Relaxed crystal structures

SrTaF7 (P21/m), relaxed in r2SCAN0:
{"group": "P2_1/m", "cell": {"a": 4.857, "b": 7.184, "c": 6.696, "beta": 94.28}, "sites": [["Sr", "2e", 0.031, 0.25, 0.3159], ["Ta", "2e", 0.465, 0.25, 0.7811], ["F", "2e", 0.1694, 0.25, 0.9541], ["F", "2e", 0.585, 0.25, 0.5063], ["F", "2e", 0.6507, 0.25, 0.0494], ["F", "4f", 0.1932, 0.0766, 0.6415], ["F", "4f", 0.3248, 0.5261, 0.2162]]}

AgIrF7 (Pnma), relaxed in r2SCAN0:
{"group": "Pnma", "cell": {"a": 7.693, "b": 6.962, "c": 10.411}, "sites": [["Ag", "4c", 0.1469, 0.25, 0.2453], ["Ir", "4c", 0.3002, 0.25, 0.5572], ["F", "4c", 0.0184, 0.25, 0.0161], ["F", "4c", 0.086, 0.25, 0.6279], ["F", "4c", 0.3986, 0.25, 0.1943], ["F", "8d", 0.1244, 0.5629, 0.1774], ["F", "8d", 0.23, 0.0671, 0.4343]]}

BaTaF7 (Pa-3), relaxed in r2SCAN0:
{"group": "Pa-3", "cell": {"a": 9.874}, "sites": [["Ba", "4a", 0, 0, 0], ["Ba", "4b", 0.5, 0.5, 0.5], ["Ta", "8c", 0.2239, 0.2239, 0.2239], ["F", "8c", 0.3361, 0.3361, 0.3361], ["F", "24d", 0.0544, 0.1182, 0.2567], ["F", "24d", 0.1017, 0.1351, 0.7758]]}

YPtF7 (P21/c), relaxed in r2SCAN0:
{"group": "P2_1/c", "cell": {"a": 8.752, "b": 5.436, "c": 11.8, "beta": 117.74}, "sites": [["Y", "4e", 0.1868, 0.2396, 0.2642], ["Pt", "4e", 0.2726, 0.7419, 0.043], ["F", "4e", 0.0259, 0.7443, 0.9495], ["F", "4e", 0.0337, 0.593, 0.7316], ["F", "4e", 0.2562, 0.5524, 0.174], ["F", "4e", 0.2777, 0.0563, 0.4575], ["F", "4e", 0.2737, 0.0332, 0.1347], ["F", "4e", 0.2929, 0.5634, 0.4152], ["F", "4e", 0.4805, 0.2291, 0.3601]]}

PbTaF7 (P21/m), relaxed in r2SCAN0:
{"group": "P2_1/m", "cell": {"a": 4.888, "b": 7.289, "c": 6.777, "beta": 93.86}, "sites": [["Pb", "2e", 0.0134, 0.25, 0.3165], ["Ta", "2e", 0.4643, 0.25, 0.7831], ["F", "2e", 0.1645, 0.25, 0.9489], ["F", "2e", 0.5951, 0.25, 0.5128], ["F", "2e", 0.6402, 0.25, 0.0514], ["F", "4f", 0.1984, 0.078, 0.6412], ["F", "4f", 0.3271, 0.5302, 0.211]]}

YPtF7 (P21), relaxed in r2SCAN0:
{"group": "P2_1", "cell": {"a": 5.838, "b": 5.493, "c": 8.008, "beta": 101.22}, "sites": [["Y", "2a", 0.1612, 0, 0.1873], ["Pt", "2a", 0.309, -0.0079, 0.7236], ["F", "2a", 0.0307, 0.1842, 0.7086], ["F", "2a", 0.0443, 0.3073, 0.0219], ["F", "2a", 0.1278, 0.6983, 0.7106], ["F", "2a", 0.2571, 0.9977, 0.4802], ["F", "2a", 0.3744, 0.9861, 0.9682], ["F", "2a", 0.4977, 0.777, 0.267], ["F", "2a", 0.4177, 0.3, 0.2727]]}
